Relaxed surfaces of Ru5Rh4 (I4/mmm)

Miller indices refer to the conventional cell with roughly a = 8.1 Å, c = 3.8 Å. A slab's termination, or an adsorbate's site, needn't be the most stable one. Unless it was free, the lattice is the bulk crystal's, which may come from another functional.

A (301) slab (16 Rh and 20 Ru atoms), relaxed in r2SCAN:
36
Lattice="8.0378 0 0 4.0189 6.9632 0 0 0 21.0433" pbc="T T F"
Rh 1.366 0.766 7.267
Ru 4.019 0.794 7.32
Rh 6.672 0.766 7.267
Ru 2.71 3.075 7.318
Ru 5.328 3.075 7.318
Rh 8.038 3.13 7.264
Rh 4.019 5.399 7.269
Ru 6.692 5.42 7.346
Ru 9.384 5.42 7.346
Ru 2.703 1.546 9.373
Ru 5.335 1.546 9.373
Ru 4.019 3.85 9.364
Rh 6.651 3.858 9.44
Rh 9.425 3.858 9.44
Ru 5.339 6.174 9.423
Rh 8.038 6.208 9.414
Ru 10.736 6.174 9.423
Rh 8.038 1.516 9.501
Rh 4.019 2.352 11.542
Rh 2.632 0.009 11.603
Rh 5.406 0.009 11.603
Rh 8.038 4.623 11.629
Ru 2.699 4.656 11.62
Ru 5.339 4.656 11.62
Ru 8.038 0.018 11.679
Ru 6.721 2.322 11.67
Ru 9.354 2.322 11.67
Ru 1.309 0.793 13.725
Ru 6.728 0.793 13.725
Ru 8.038 3.073 13.723
Ru 6.692 5.41 13.698
Ru 9.384 5.41 13.698
Rh 4.019 0.737 13.779
Rh 2.653 3.102 13.777
Rh 5.385 3.102 13.777
Rh 4.019 5.431 13.775

A (301) slab with O added as an adsorbate (1 O, 16 Rh and 20 Ru atoms), relaxed in r2SCAN with the first 18 atoms held:
37
Lattice="8.0378 0 0 4.0189 6.9632 0 0 0 21.0433" pbc="T T F"
Rh 1.366 0.766 6.017
Rh 6.672 0.766 6.017
Rh 8.038 3.13 6.014
Rh 4.019 5.399 6.019
Ru 4.019 0.794 6.07
Ru 2.71 3.075 6.068
Ru 5.328 3.075 6.068
Ru 6.692 5.42 6.096
Ru 9.384 5.42 6.096
Ru 2.703 1.546 8.123
Ru 5.335 1.546 8.123
Ru 4.019 3.85 8.114
Rh 6.651 3.858 8.19
Rh 9.425 3.858 8.19
Ru 5.339 6.174 8.173
Rh 8.038 6.208 8.164
Ru 10.736 6.174 8.173
Rh 8.038 1.516 8.251
Rh 4.019 2.347 10.278
Ru 8.038 0.012 10.416
Ru 6.742 2.326 10.426
Ru 9.334 2.325 10.426
Rh 8.038 4.62 10.363
Ru 5.354 4.656 10.369
Ru 10.722 4.656 10.369
Rh 6.655 6.947 10.375
Rh 9.421 6.947 10.375
Ru 1.32 0.78 12.483
Rh 4.019 0.791 12.506
Ru 6.718 0.78 12.483
Ru 8.038 2.983 12.527
Rh 2.692 3.069 12.498
Rh 5.346 3.069 12.498
Rh 4.019 5.423 12.517
Ru 6.627 5.451 12.503
Ru 9.449 5.451 12.503
O 8.038 4.645 13.619

A (301) slab with O added as an adsorbate (1 O, 16 Rh and 20 Ru atoms), relaxed in r2SCAN with the first 18 atoms held:
37
Lattice="8.0378 0 0 4.0189 6.9632 0 0 0 21.0433" pbc="T T F"
Rh 1.366 0.766 6.017
Rh 6.672 0.766 6.017
Rh 8.038 3.13 6.014
Rh 4.019 5.399 6.019
Ru 4.019 0.794 6.07
Ru 2.71 3.075 6.068
Ru 5.328 3.075 6.068
Ru 6.692 5.42 6.096
Ru 9.384 5.42 6.096
Ru 2.703 1.546 8.123
Ru 5.335 1.546 8.123
Ru 4.019 3.85 8.114
Rh 6.651 3.858 8.19
Rh 9.425 3.858 8.19
Ru 5.339 6.174 8.173
Rh 8.038 6.208 8.164
Ru 10.736 6.174 8.173
Rh 8.038 1.516 8.251
Rh 2.635 0.008 10.313
Rh 4.01 2.344 10.295
Ru 0.017 0.022 10.438
Rh 5.397 0.004 10.367
Ru 1.324 2.292 10.438
Ru 6.719 2.317 10.406
Rh 8.025 4.635 10.403
Ru 2.707 4.664 10.379
Ru 5.35 4.675 10.37
Ru 9.419 5.389 12.433
Ru 1.224 0.822 12.546
Ru 6.706 0.796 12.478
Rh 2.654 3.133 12.508
Rh 5.378 3.09 12.52
Ru 8.042 3.088 12.476
Ru 6.685 5.322 12.521
Rh 3.98 5.41 12.512
Rh 4.061 0.772 12.584
O 6.589 6.894 13.665

A (301) slab with O2H added as an adsorbate (1 H, 2 O, 16 Rh and 20 Ru atoms), relaxed in r2SCAN with the first 18 atoms held:
39
Lattice="8.0378 0 0 4.0189 6.9632 0 0 0 21.0433" pbc="T T F"
Rh 1.366 0.766 6.017
Rh 6.672 0.766 6.017
Rh 8.038 3.13 6.014
Rh 4.019 5.399 6.019
Ru 4.019 0.794 6.07
Ru 2.71 3.075 6.068
Ru 5.328 3.075 6.068
Ru 6.692 5.42 6.096
Ru 9.384 5.42 6.096
Ru 2.703 1.546 8.123
Ru 5.335 1.546 8.123
Ru 4.019 3.85 8.114
Rh 6.651 3.858 8.19
Rh 9.425 3.858 8.19
Ru 5.339 6.174 8.173
Rh 8.038 6.208 8.164
Ru 10.736 6.174 8.173
Rh 8.038 1.516 8.251
Rh 2.637 0.006 10.349
Rh 4.021 2.355 10.294
Ru 6.729 2.31 10.412
Ru 9.363 2.325 10.41
Rh 8.041 4.622 10.381
Ru 5.339 4.685 10.412
Ru 10.718 4.662 10.358
Rh 9.427 6.949 10.368
Ru 4.025 6.959 10.411
Ru 6.708 5.419 12.441
Ru 1.327 0.797 12.53
Rh 4.015 0.753 12.512
Ru 6.726 0.845 12.492
Rh 2.693 3.07 12.499
Rh 5.376 3.121 12.508
Ru 8.045 3.078 12.521
Ru 9.381 5.407 12.519
Rh 4.007 5.397 12.559
O 8.044 1.55 13.854
O 10.611 5.405 14.18
H 10.612 6.204 14.723

A (301) slab with O2H added as an adsorbate (1 H, 2 O, 16 Rh and 20 Ru atoms), relaxed in r2SCAN with the first 18 atoms held:
39
Lattice="8.0378 0 0 4.0189 6.9632 0 0 0 21.0433" pbc="T T F"
Rh 1.366 0.766 6.017
Rh 6.672 0.766 6.017
Rh 8.038 3.13 6.014
Rh 4.019 5.399 6.019
Ru 4.019 0.794 6.07
Ru 2.71 3.075 6.068
Ru 5.328 3.075 6.068
Ru 6.692 5.42 6.096
Ru 9.384 5.42 6.096
Ru 2.703 1.546 8.123
Ru 5.335 1.546 8.123
Ru 4.019 3.85 8.114
Rh 6.651 3.858 8.19
Rh 9.425 3.858 8.19
Ru 5.339 6.174 8.173
Rh 8.038 6.208 8.164
Ru 10.736 6.174 8.173
Rh 8.038 1.516 8.251
Rh 5.407 0.004 10.311
Rh 4.046 2.351 10.346
Ru 5.337 4.688 10.344
Ru 8.027 0.02 10.431
Ru 6.73 2.289 10.42
Ru 9.341 2.331 10.416
Rh 8.049 4.636 10.404
Ru 10.726 4.67 10.367
Rh 6.663 6.959 10.379
Ru 1.327 0.779 12.477
Ru 6.803 0.798 12.535
Rh 2.645 3.086 12.512
Rh 5.351 3.118 12.517
Ru 8.044 3.066 12.503
Ru 9.398 5.331 12.51
Rh 4.02 5.419 12.503
Ru 6.642 5.412 12.464
Rh 3.975 0.767 12.565
O 9.481 6.891 13.672
O 6.694 3.96 14.009
H 6.57 4.031 14.96

A (301) slab with O2H added as an adsorbate (1 H, 2 O, 16 Rh and 20 Ru atoms), relaxed in r2SCAN with the first 18 atoms held:
39
Lattice="8.0378 0 0 4.0189 6.9632 0 0 0 21.0433" pbc="T T F"
Rh 1.366 0.766 6.017
Rh 6.672 0.766 6.017
Rh 8.038 3.13 6.014
Rh 4.019 5.399 6.019
Ru 4.019 0.794 6.07
Ru 2.71 3.075 6.068
Ru 5.328 3.075 6.068
Ru 6.692 5.42 6.096
Ru 9.384 5.42 6.096
Ru 2.703 1.546 8.123
Ru 5.335 1.546 8.123
Ru 4.019 3.85 8.114
Rh 6.651 3.858 8.19
Rh 9.425 3.858 8.19
Ru 5.339 6.174 8.173
Rh 8.038 6.208 8.164
Ru 10.736 6.174 8.173
Rh 8.038 1.516 8.251
Rh 2.626 0.005 10.35
Rh 4.019 2.355 10.293
Ru 6.732 2.295 10.404
Ru 9.357 2.298 10.41
Rh 8.048 4.607 10.355
Ru 2.71 4.673 10.358
Ru 5.317 4.68 10.407
Ru 4.022 6.944 10.364
Rh 9.445 6.95 10.377
Ru 8.037 3.12 12.425
Ru 6.755 5.391 12.426
Rh 4.028 0.733 12.543
Ru 1.441 0.836 12.511
Ru 6.624 0.861 12.507
Rh 2.657 3.08 12.503
Rh 5.418 3.123 12.514
Ru 9.332 5.393 12.52
Rh 4.022 5.389 12.65
O 8.064 0.238 13.668
O 10.444 5.041 14.186
H 10.528 5.796 14.786

A (301) slab with O2H added as an adsorbate (1 H, 2 O, 16 Rh and 20 Ru atoms), relaxed in r2SCAN with the first 18 atoms held:
39
Lattice="8.0378 0 0 4.0189 6.9632 0 0 0 21.0433" pbc="T T F"
Rh 1.366 0.766 6.017
Rh 6.672 0.766 6.017
Rh 8.038 3.13 6.014
Rh 4.019 5.399 6.019
Ru 4.019 0.794 6.07
Ru 2.71 3.075 6.068
Ru 5.328 3.075 6.068
Ru 6.692 5.42 6.096
Ru 9.384 5.42 6.096
Ru 2.703 1.546 8.123
Ru 5.335 1.546 8.123
Ru 4.019 3.85 8.114
Rh 6.651 3.858 8.19
Rh 9.425 3.858 8.19
Ru 5.339 6.174 8.173
Rh 8.038 6.208 8.164
Ru 10.736 6.174 8.173
Rh 8.038 1.516 8.251
Rh 4.013 2.333 10.313
Ru 5.314 4.639 10.319
Rh 9.442 6.939 10.349
Ru 6.723 2.313 10.408
Ru 9.364 2.299 10.413
Ru 2.712 4.614 10.366
Rh 8.034 4.618 10.391
Ru 4.027 6.928 10.4
Rh 6.637 6.952 10.366
Ru 6.773 0.808 12.45
Ru 7.997 3.066 12.442
Ru 1.275 0.839 12.543
Rh 5.405 3.118 12.497
Rh 4.044 5.442 12.497
Ru 9.386 5.428 12.531
Rh 4.11 0.758 12.558
Rh 2.619 3.107 12.567
Ru 6.71 5.397 12.565
O 8.039 6.103 13.822
O 2.04 1.77 14.206
H 2.739 1.283 14.668

A (301) slab (20 Rh and 25 Ru atoms), relaxed in r2SCAN:
45
Lattice="8.0378 0 0 4.0189 6.9632 0 0 0 23.2313" pbc="T T F"
Rh 8.038 3.126 7.245
Rh 1.375 0.77 7.262
Ru 4.019 0.795 7.328
Rh 6.663 0.77 7.262
Ru 2.717 3.069 7.326
Ru 5.32 3.069 7.326
Rh 4.019 5.392 7.276
Ru 6.693 5.429 7.343
Ru 9.383 5.429 7.343
Ru 2.693 1.549 9.39
Ru 5.345 1.549 9.39
Ru 4.019 3.859 9.39
Rh 6.665 3.866 9.425
Rh 9.41 3.866 9.425
Ru 5.355 6.185 9.419
Rh 8.038 6.208 9.416
Ru 10.72 6.185 9.419
Rh 8.038 1.528 9.469
Ru 0 0 11.616
Rh 2.63 0 11.616
Rh 5.408 0 11.616
Rh 4.019 2.349 11.567
Ru 6.724 2.308 11.639
Ru 9.351 2.308 11.639
Ru 2.705 4.655 11.592
Ru 5.333 4.655 11.592
Rh 8.038 4.614 11.664
Ru 1.336 0.778 13.812
Rh 4.019 0.756 13.816
Ru 6.702 0.778 13.812
Rh 2.646 3.097 13.807
Rh 5.392 3.097 13.807
Ru 8.038 3.105 13.841
Rh 4.019 5.435 13.762
Ru 6.711 5.414 13.841
Ru 9.364 5.414 13.841
Ru 2.674 1.534 15.888
Ru 5.364 1.534 15.888
Ru 6.736 3.894 15.905
Ru 9.339 3.894 15.905
Ru 8.038 6.168 15.903
Rh 8.038 1.571 15.956
Rh 4.019 3.837 15.986
Rh 5.394 6.193 15.969
Rh 10.682 6.193 15.969

A (411) slab (24 Rh and 30 Ru atoms), relaxed in r2SCAN:
54
Lattice="8.0397 0 0 1.3367 8.7858 0 0 0 24.2283" pbc="T T F"
Rh 1.322 2.137 7.281
Ru 6.704 2.096 7.334
Rh 4.03 2.168 7.286
Ru 2.656 0.013 7.898
Ru 5.398 0.014 7.891
Ru 8.016 0.013 7.889
Rh 5.334 6.556 8.374
Rh 8.047 6.565 8.392
Ru 2.67 6.559 8.466
Rh 1.36 4.289 8.947
Rh 6.678 4.284 8.911
Ru 4.005 4.297 8.991
Ru 2.704 2.055 9.504
Ru 5.365 2.067 9.483
Ru 8.013 2.052 9.49
Rh 2.66 8.578 10.093
Rh 5.369 8.597 10.097
Ru 8.036 8.577 10.077
Ru 1.339 6.301 10.664
Rh 4.003 6.292 10.693
Rh 6.72 6.325 10.728
Ru 2.688 4.077 11.206
Ru 5.337 4.055 11.216
Ru 8.055 4.088 11.25
Ru 4.022 1.838 11.801
Rh 6.68 1.831 11.776
Rh 1.363 1.874 11.812
Rh 1.311 8.344 12.417
Ru 6.691 8.38 12.428
Rh 4.034 8.387 12.452
Ru 2.658 6.13 12.979
Ru 8.025 6.141 13.022
Ru 5.376 6.163 13.013
Rh 3.993 3.893 13.501
Rh 6.71 3.927 13.536
Ru 1.335 3.918 13.565
Rh 5.344 1.621 14.131
Rh 8.053 1.64 14.136
Ru 2.677 1.641 14.151
Ru 2.7 8.166 14.738
Ru 5.348 8.152 14.745
Ru 8.009 8.163 14.724
Ru 6.708 5.922 15.237
Rh 1.314 5.929 15.281
Rh 4.035 5.934 15.317
Rh 2.666 3.653 15.836
Ru 8.043 3.659 15.762
Rh 5.38 3.662 15.855
Ru 1.36 1.419 16.339
Ru 3.978 1.418 16.337
Ru 6.72 1.419 16.331
Rh 6.684 8.05 16.942
Rh 1.352 8.081 16.947
Ru 4.009 8.122 16.894

A (211) slab (16 Rh and 20 Ru atoms), relaxed in r2SCAN with the first 12 atoms held:
36
Lattice="5.9913 0 0 -1.799 7.8359 0 0 0 24.012" pbc="T T F"
Ru 3.617 0.83 10.709
Rh 3.019 3.424 10.728
Rh 2.42 6.073 10.692
Rh -0.026 6.887 11.55
Ru 1.175 1.645 11.568
Rh 0.573 4.238 11.585
Ru 4.792 2.476 12.443
Ru 3.593 7.716 12.427
Ru 4.192 5.071 12.459
Rh 3.019 0.713 13.3
Ru 2.417 3.306 13.318
Rh 1.82 5.9 13.336
Ru 0.592 0.077 7.356
Ru -0.035 2.757 7.374
Ru -0.632 5.38 7.362
Rh 4.252 0.952 8.124
Rh 3.652 3.598 8.105
Ru 3.084 6.207 8.156
Rh 1.791 1.772 8.928
Rh 1.209 4.412 8.888
Ru 0.586 7.005 8.9
Ru 5.394 2.586 9.823
Ru -1.197 5.238 9.8
Ru 4.185 7.829 9.817
Rh 0.576 1.533 14.134
Ru -0.017 4.131 14.177
Rh -0.622 6.715 14.164
Ru 4.184 2.355 15.018
Ru 3.582 4.953 15.072
Ru 2.964 7.542 15.087
Ru 1.135 5.775 15.824
Rh 2.385 0.527 15.901
Rh 1.8 3.185 15.87
Ru -1.183 6.604 16.61
Rh -0.017 1.35 16.684
Rh -0.611 4.012 16.688

A (110) slab (12 Rh and 15 Ru atoms), relaxed in r2SCAN:
27
Lattice="3.7909 0 0 1.8954 5.6836 0 0 0 29.5296" pbc="T T F"
Ru 0 0 7.325
Rh 1.895 1.879 7.264
Rh 3.791 3.804 7.264
Ru 1.895 0 9.039
Ru 3.791 1.861 9.076
Ru 1.895 3.823 9.076
Rh 1.895 1.87 10.948
Rh 3.791 3.813 10.948
Ru 0 0 10.977
Ru 1.895 0 12.89
Rh 3.791 1.87 12.895
Rh 1.895 3.813 12.895
Ru 0 0 14.765
Ru 1.895 1.869 14.765
Ru 3.791 3.814 14.765
Ru 1.895 0 16.639
Rh 3.791 1.87 16.634
Rh 1.895 3.813 16.634
Ru 0 0 18.552
Rh 1.895 1.87 18.581
Rh 3.791 3.813 18.581
Ru 1.895 0 20.491
Ru 3.791 1.861 20.453
Ru 1.895 3.823 20.453
Ru 0 0 22.204
Rh 1.895 1.879 22.266
Rh 3.791 3.804 22.266

A (211) slab (16 Rh and 20 Ru atoms), relaxed in r2SCAN:
36
Lattice="5.9913 0 0 -1.799 7.8359 0 0 0 24.0314" pbc="T T F"
Rh 2.325 1.927 7.301
Rh 1.158 7.113 7.32
Ru 1.731 4.528 7.396
Ru 0.643 0.107 8.202
Ru 0.059 2.782 8.213
Ru -0.54 5.388 8.199
Rh 4.237 0.962 8.948
Rh 3.655 3.594 8.874
Ru 3.05 6.19 8.901
Ru 0.554 7.002 9.845
Rh 1.773 1.761 9.868
Rh 1.18 4.414 9.865
Ru 5.969 0 10.698
Ru 5.369 2.583 10.713
Ru 4.762 5.24 10.688
Ru 3.634 0.838 11.606
Rh 3.027 3.428 11.615
Rh 2.424 6.08 11.565
Ru 1.158 1.638 12.425
Rh -0.034 6.884 12.417
Rh 0.569 4.232 12.466
Ru 4.814 2.475 13.333
Ru 4.223 5.071 13.343
Ru 3.615 7.729 13.318
Rh 3.019 0.715 14.164
Ru 2.439 3.309 14.186
Rh 1.813 5.898 14.166
Rh 0.555 1.514 15.084
Ru -0.057 4.121 15.13
Rh -0.662 6.718 15.157
Ru 4.149 2.368 15.829
Ru 3.533 4.924 15.832
Ru 2.934 7.53 15.819
Ru 1.262 5.783 16.635
Rh 2.467 0.549 16.73
Rh 1.835 3.199 16.711

A (101) slab (12 Rh and 15 Ru atoms), relaxed in r2SCAN with the first 9 atoms held:
27
Lattice="5.9913 0 0 0.5997 5.9612 0 0 0 23.5787" pbc="T T F"
Rh 3.019 0.875 10.639
Rh 1.173 2.916 10.639
Ru 5.392 4.876 10.639
Rh 0.573 0.519 11.766
Ru 4.792 2.55 11.789
Ru 3.017 4.513 11.789
Ru 4.192 0.157 12.917
Rh 2.42 2.188 12.94
Ru 0.576 4.156 12.917
Rh 4.215 1.958 7.306
Rh 2.37 3.998 7.306
Ru 6.544 5.919 7.376
Rh 1.788 1.618 8.279
Ru 5.984 3.679 8.39
Ru 4.259 5.585 8.39
Ru 5.409 1.249 9.47
Rh 3.636 3.289 9.522
Ru 1.784 5.257 9.47
Rh 5.937 1.817 14.045
Rh 2.402 5.725 14.045
Ru 4.195 3.794 14.082
Ru 3.577 1.422 15.226
Ru 1.773 3.417 15.226
Rh 5.977 5.406 15.232
Rh 1.218 1.102 16.245
Ru 5.39 3.072 16.184
Ru 3.596 5.056 16.184

A (321) slab (24 Rh and 30 Ru atoms), relaxed in r2SCAN with the first 24 atoms held:
54
Lattice="5.9913 0 0 2.993 10.6363 0 0 0 26.5446" pbc="T T F"
Ru 4.792 3.04 11.027
Rh 4.766 10.137 11.001
Rh 7.811 6.578 11.053
Ru 5.392 0.52 11.648
Ru 2.417 4.059 11.672
Rh 5.365 7.578 11.685
Rh 3.019 1.541 12.291
Ru 5.967 5.06 12.304
Ru 2.993 8.599 12.328
Rh 6.565 2.541 12.923
Ru 3.593 6.079 12.949
Rh 6.612 9.618 12.975
Ru 4.192 3.56 13.57
Ru 7.209 7.099 13.593
Rh 4.166 10.617 13.607
Ru 4.792 1.003 14.25
Rh 1.82 4.581 14.212
Ru 4.768 8.1 14.226
Rh 5.365 5.581 14.844
Rh 2.42 2.021 14.897
Ru 8.385 9.119 14.87
Rh 5.965 3.021 15.528
Ru 2.993 6.599 15.491
Ru 6.01 10.139 15.515
Rh 4.222 0.459 7.297
Rh 1.772 1.432 7.929
Ru 7.77 8.645 8.011
Ru 5.417 2.451 8.609
Rh 2.399 6.114 8.551
Ru 5.437 9.622 8.567
Rh 6 7.102 9.124
Ru 8.974 10.634 9.127
Rh 3.021 3.547 9.153
Ru 3.633 1.01 9.721
Rh 6.564 4.555 9.728
Ru 3.633 8.088 9.706
Ru 1.193 2.045 10.378
Ru 4.184 5.571 10.407
Rh 7.209 9.135 10.393
Ru 0.55 0.482 16.16
Ru 3.583 4.055 16.182
Rh 6.605 7.626 16.191
Ru 4.187 1.512 16.836
Rh 4.147 8.621 16.795
Rh 7.172 5.093 16.867
Ru 7.789 9.64 17.339
Rh 4.739 6.069 17.412
Ru 1.802 2.568 17.457
Ru 2.43 7.073 17.92
Rh 2.383 0.061 17.992
Ru 5.307 3.526 17.996
Rh 5.971 1.076 18.634
Ru 3.033 4.513 18.559
Ru 3.579 2.14 19.191

A (100) slab (12 Rh and 15 Ru atoms), relaxed in r2SCAN with the first 9 atoms held:
27
Lattice="3.7909 0 0 0 8.0378 0 0 0 25.1535" pbc="T T F"
Ru 1.895 1.323 11.229
Ru 1.895 6.715 11.229
Rh 1.895 4.019 11.282
Rh 0 0 12.549
Ru 0 2.696 12.601
Ru 0 5.342 12.601
Rh 1.895 1.376 13.925
Ru 1.895 4.019 13.925
Rh 1.895 6.662 13.925
Rh 0 0 7.322
Ru 0 2.658 7.369
Ru 0 5.38 7.369
Rh 1.895 4.019 8.446
Ru 1.895 1.349 8.532
Ru 1.895 6.689 8.532
Ru 0 0 9.915
Rh 0 2.637 9.897
Rh 0 5.401 9.897
Rh 0 0 15.295
Ru 0 2.708 15.263
Ru 0 5.33 15.263
Rh 1.895 4.019 16.562
Ru 1.895 1.317 16.677
Ru 1.895 6.721 16.677
Ru 0 0 17.784
Rh 0 2.63 17.847
Rh 0 5.408 17.847
